Relaxed surfaces of BaMnO3 (P63/mmc)

Miller indices refer to the conventional cell with roughly a = 5.7 Å, c = 9.2 Å. A slab's termination, or an adsorbate's site, needn't be the most stable one. Unless it was free, the lattice is the bulk crystal's, which may come from another functional.

A (10-10) slab with OH added as an adsorbate (8 Ba, 1 H, 8 Mn and 25 O atoms, net moment 1 μB), relaxed in r2SCAN+U with the first 12 atoms held:
42
Lattice="5.6469 0 0 0 9.2272 0 0 0 25.5807" pbc="T T F"
O 2.822 4.554 6.823
Ba 5.645 4.988 6.829
O 1.605 6.891 7.684
O 4.031 6.889 7.686
Ba 2.816 2.309 8.327
Mn 2.82 5.588 8.264
O 5.641 2.343 8.434
Mn 2.818 8.061 8.512
O 1.458 0.012 9.041
O 4.176 0.01 9.046
O 1.384 4.597 9.135
O 4.256 4.6 9.134
Mn 5.641 1.011 9.812
Mn 5.64 3.554 9.917
O 2.818 6.933 9.873
Ba 5.641 6.941 9.983
O 1.226 2.265 10.56
O 4.411 2.269 10.564
O 5.645 9.201 11.482
Ba 2.82 0.075 11.581
Ba 2.82 4.617 11.56
O 5.634 4.587 11.558
O 1.225 6.899 12.516
O 4.413 6.903 12.517
Ba 0.002 2.346 13.141
Mn 5.641 8.158 13.169
O 2.822 2.283 13.311
Mn 0 5.612 13.261
O 1.44 4.595 13.914
O 1.392 0.003 13.977
O 4.206 4.603 13.957
O 4.247 9.223 13.967
O 5.645 6.961 14.634
Mn 2.825 0.997 14.806
Mn 2.841 3.533 14.753
Ba 2.818 6.836 14.812
O 4.05 2.236 15.435
O 1.617 2.257 15.47
O 2.833 9.176 16.225
Ba 0.004 0.353 16.258
O 2.817 4.613 16.309
H 2.148 4.187 16.855

A (10-10) slab with O added as an adsorbate (8 Ba, 8 Mn and 25 O atoms), relaxed in r2SCAN+U with the first 12 atoms held:
41
Lattice="5.6469 0 0 0 9.2272 0 0 0 25.5807" pbc="T T F"
O 2.822 4.554 6.823
Ba 5.645 4.988 6.829
O 1.605 6.891 7.684
O 4.031 6.889 7.686
Ba 2.816 2.309 8.327
Mn 2.82 5.588 8.264
O 5.641 2.343 8.434
Mn 2.818 8.061 8.512
O 1.458 0.012 9.041
O 4.176 0.01 9.046
O 1.384 4.597 9.135
O 4.256 4.6 9.134
Mn 5.641 1.018 9.806
Mn 5.641 3.556 9.915
O 2.817 6.951 9.889
Ba 5.642 6.952 9.968
O 1.225 2.262 10.559
O 4.41 2.267 10.561
Ba 2.819 4.686 11.511
O 5.644 9.204 11.518
Ba 2.817 0.024 11.562
O 5.644 4.577 11.572
O 1.221 6.893 12.519
O 4.417 6.898 12.503
Ba 5.636 2.313 13.115
O 2.816 2.283 13.19
Mn 5.637 5.62 13.248
Mn 5.635 8.156 13.203
O 1.464 4.621 13.981
O 4.179 4.604 13.977
O 1.4 9.184 14.046
O 4.239 9.184 14.025
Mn 2.812 3.457 14.536
O 5.628 6.909 14.624
Mn 2.812 1.013 14.771
Ba 2.806 6.87 14.796
O 1.59 2.324 15.35
O 4.015 2.298 15.37
Ba 0.054 0.413 16.395
O 2.885 0.245 16.516
O 2.198 8.26 16.881

A (10-10) slab with O added as an adsorbate (8 Ba, 8 Mn and 25 O atoms), relaxed in r2SCAN+U with the first 12 atoms held:
41
Lattice="5.6469 0 0 0 9.2272 0 0 0 25.5807" pbc="T T F"
O 2.822 4.554 6.823
Ba 5.645 4.988 6.829
O 1.605 6.891 7.684
O 4.031 6.889 7.686
Ba 2.816 2.309 8.327
Mn 2.82 5.588 8.264
O 5.641 2.343 8.434
Mn 2.818 8.061 8.512
O 1.458 0.012 9.041
O 4.176 0.01 9.046
O 1.384 4.597 9.135
O 4.256 4.6 9.134
Mn 5.641 1.009 9.811
Mn 5.641 3.554 9.916
O 2.818 6.932 9.873
Ba 5.641 6.938 9.982
O 1.226 2.265 10.56
O 4.41 2.27 10.564
O 5.645 9.2 11.478
Ba 2.818 0.08 11.57
Ba 2.819 4.598 11.569
O 5.64 4.587 11.563
O 1.223 6.896 12.518
O 4.412 6.901 12.516
Ba 5.642 2.348 13.141
Mn 5.641 8.163 13.168
O 2.817 2.28 13.315
Mn 5.642 5.615 13.261
O 1.443 4.6 13.934
O 4.202 4.6 13.946
O 4.249 0.005 13.956
O 1.389 9.223 13.967
O 5.638 6.963 14.634
Mn 2.819 1.009 14.774
Mn 2.827 3.558 14.819
Ba 2.816 6.86 14.782
O 1.604 2.246 15.444
O 4.041 2.25 15.442
O 2.808 4.524 16.236
O 2.829 9.187 16.211
Ba 0.002 0.382 16.273

A (10-10) slab (8 Ba, 8 Mn and 24 O atoms), relaxed in r2SCAN+U with the first 12 atoms held:
40
Lattice="5.6469 0 0 0 9.2272 0 0 0 25.5807" pbc="T T F"
O 2.822 4.554 6.823
Ba 5.645 4.988 6.829
O 1.605 6.891 7.684
O 4.031 6.889 7.686
Ba 2.816 2.309 8.327
Mn 2.82 5.588 8.264
O 5.641 2.343 8.434
Mn 2.818 8.061 8.512
O 1.458 0.012 9.041
O 4.176 0.01 9.046
O 1.384 4.597 9.135
O 4.256 4.6 9.134
Mn 5.641 1.01 9.802
Mn 5.641 3.553 9.914
O 2.818 6.951 9.889
Ba 5.641 6.941 9.968
O 1.225 2.261 10.558
O 4.411 2.266 10.561
Ba 2.818 4.679 11.527
O 5.642 9.188 11.483
Ba 2.818 0.066 11.553
O 5.643 4.574 11.596
O 1.225 6.874 12.522
O 4.411 6.879 12.52
Ba 5.641 2.328 13.113
O 2.818 2.337 13.19
Mn 5.641 8.166 13.167
Mn 5.641 5.624 13.278
O 1.384 9.211 13.946
O 4.256 9.213 13.947
O 1.459 4.626 14.038
O 4.176 4.624 14.034
Mn 2.818 3.448 14.567
O 5.642 6.956 14.646
Mn 2.82 0.975 14.816
Ba 2.816 6.923 14.753
O 1.606 2.278 15.395
O 4.032 2.276 15.393
Ba 5.645 0.374 16.251
O 2.821 9.17 16.258

A (10-10) slab with O2H added as an adsorbate (8 Ba, 1 H, 8 Mn and 26 O atoms, net moment 3 μB), relaxed in r2SCAN+U with the first 12 atoms held:
43
Lattice="5.6469 0 0 0 9.2272 0 0 0 25.5807" pbc="T T F"
O 2.822 4.554 6.823
Ba 5.645 4.988 6.829
O 1.605 6.891 7.684
O 4.031 6.889 7.686
Ba 2.816 2.309 8.327
Mn 2.82 5.588 8.264
O 5.641 2.343 8.434
Mn 2.818 8.061 8.512
O 1.458 0.012 9.041
O 4.176 0.01 9.046
O 1.384 4.597 9.135
O 4.256 4.6 9.134
Mn 5.642 1.008 9.806
Mn 5.64 3.551 9.907
O 2.818 6.948 9.887
Ba 5.641 6.945 9.962
O 1.226 2.265 10.56
O 4.411 2.268 10.563
Ba 2.817 4.637 11.529
O 5.645 9.191 11.482
Ba 2.823 0.069 11.57
O 5.637 4.584 11.583
O 1.227 6.87 12.513
O 4.415 6.876 12.514
Ba 0 2.325 13.124
Mn 0.002 5.637 13.228
Mn 0 8.171 13.175
O 2.818 2.344 13.261
O 1.469 4.579 13.946
O 1.384 9.207 13.946
O 4.153 4.581 13.961
O 4.272 9.22 13.957
O 0.001 6.938 14.625
Mn 2.833 3.52 14.667
Mn 2.81 0.99 14.81
Ba 2.827 6.874 14.845
O 1.59 2.258 15.396
O 4.018 2.287 15.416
Ba 0 0.365 16.263
O 2.729 4.473 16.284
O 2.818 9.177 16.258
O 4.015 4.789 16.839
H 3.86 4.55 17.763

A (10-10) slab with O2H added as an adsorbate (8 Ba, 1 H, 8 Mn and 26 O atoms, net moment 1 μB), relaxed in r2SCAN+U with the first 12 atoms held:
43
Lattice="5.6469 0 0 0 9.2272 0 0 0 25.5807" pbc="T T F"
O 2.822 4.554 6.823
Ba 5.645 4.988 6.829
O 1.605 6.891 7.684
O 4.031 6.889 7.686
Ba 2.816 2.309 8.327
Mn 2.82 5.588 8.264
O 5.641 2.343 8.434
Mn 2.818 8.061 8.512
O 1.458 0.012 9.041
O 4.176 0.01 9.046
O 1.384 4.597 9.135
O 4.256 4.6 9.134
Mn 5.638 1.005 9.806
Mn 5.642 3.549 9.904
O 2.819 6.944 9.883
Ba 5.638 6.944 9.957
O 1.223 2.262 10.559
O 4.407 2.274 10.561
Ba 2.832 4.603 11.541
O 5.622 9.195 11.467
Ba 2.811 0.084 11.559
O 5.641 4.575 11.604
O 4.429 6.843 12.52
O 1.26 6.902 12.472
Ba 5.63 2.3 13.122
Mn 0.105 5.671 13.205
Mn 5.634 8.179 13.166
O 2.809 2.352 13.272
O 1.361 9.223 13.907
O 4.247 9.198 13.944
O 1.488 4.637 13.971
O 4.343 4.59 14.218
O 0.05 6.967 14.613
Mn 2.791 0.97 14.794
Mn 2.723 3.441 14.784
Ba 2.819 6.93 14.819
H 4.74 4.602 15.113
O 1.519 2.227 15.423
O 3.983 2.225 15.463
O 2.767 9.139 16.225
Ba 5.606 0.332 16.319
O 2.729 4.512 16.434
O 3.902 4.926 16.841

A (10-10) slab with O2H added as an adsorbate (8 Ba, 1 H, 8 Mn and 26 O atoms, net moment 3 μB), relaxed in r2SCAN+U with the first 12 atoms held:
43
Lattice="5.6469 0 0 0 9.2272 0 0 0 25.5807" pbc="T T F"
O 2.822 4.554 6.823
Ba 5.645 4.988 6.829
O 1.605 6.891 7.684
O 4.031 6.889 7.686
Ba 2.816 2.309 8.327
Mn 2.82 5.588 8.264
O 5.641 2.343 8.434
Mn 2.818 8.061 8.512
O 1.458 0.012 9.041
O 4.176 0.01 9.046
O 1.384 4.597 9.135
O 4.256 4.6 9.134
Mn 5.641 1.012 9.804
Mn 5.639 3.556 9.911
O 2.819 6.948 9.886
Ba 5.643 6.944 9.96
O 1.223 2.266 10.567
O 4.409 2.267 10.562
Ba 2.811 4.631 11.534
O 0 9.194 11.487
Ba 2.827 0.082 11.558
O 5.631 4.585 11.577
O 1.215 6.875 12.507
O 4.407 6.903 12.512
Ba 5.636 2.328 13.134
Mn 5.611 5.623 13.238
Mn 5.645 8.161 13.157
O 2.861 2.301 13.301
O 4.16 4.6 13.935
O 1.423 9.203 13.938
O 4.295 0.008 13.978
O 1.418 4.581 13.967
O 5.639 6.949 14.632
Mn 2.739 3.53 14.659
Mn 2.787 0.939 14.798
Ba 2.823 6.869 14.787
O 1.604 2.215 15.422
O 4.066 2.27 15.552
O 2.795 9.123 16.247
Ba 0.061 0.17 16.279
O 2.715 4.536 16.324
H 3.809 2.572 16.458
O 3.189 3.94 17.384
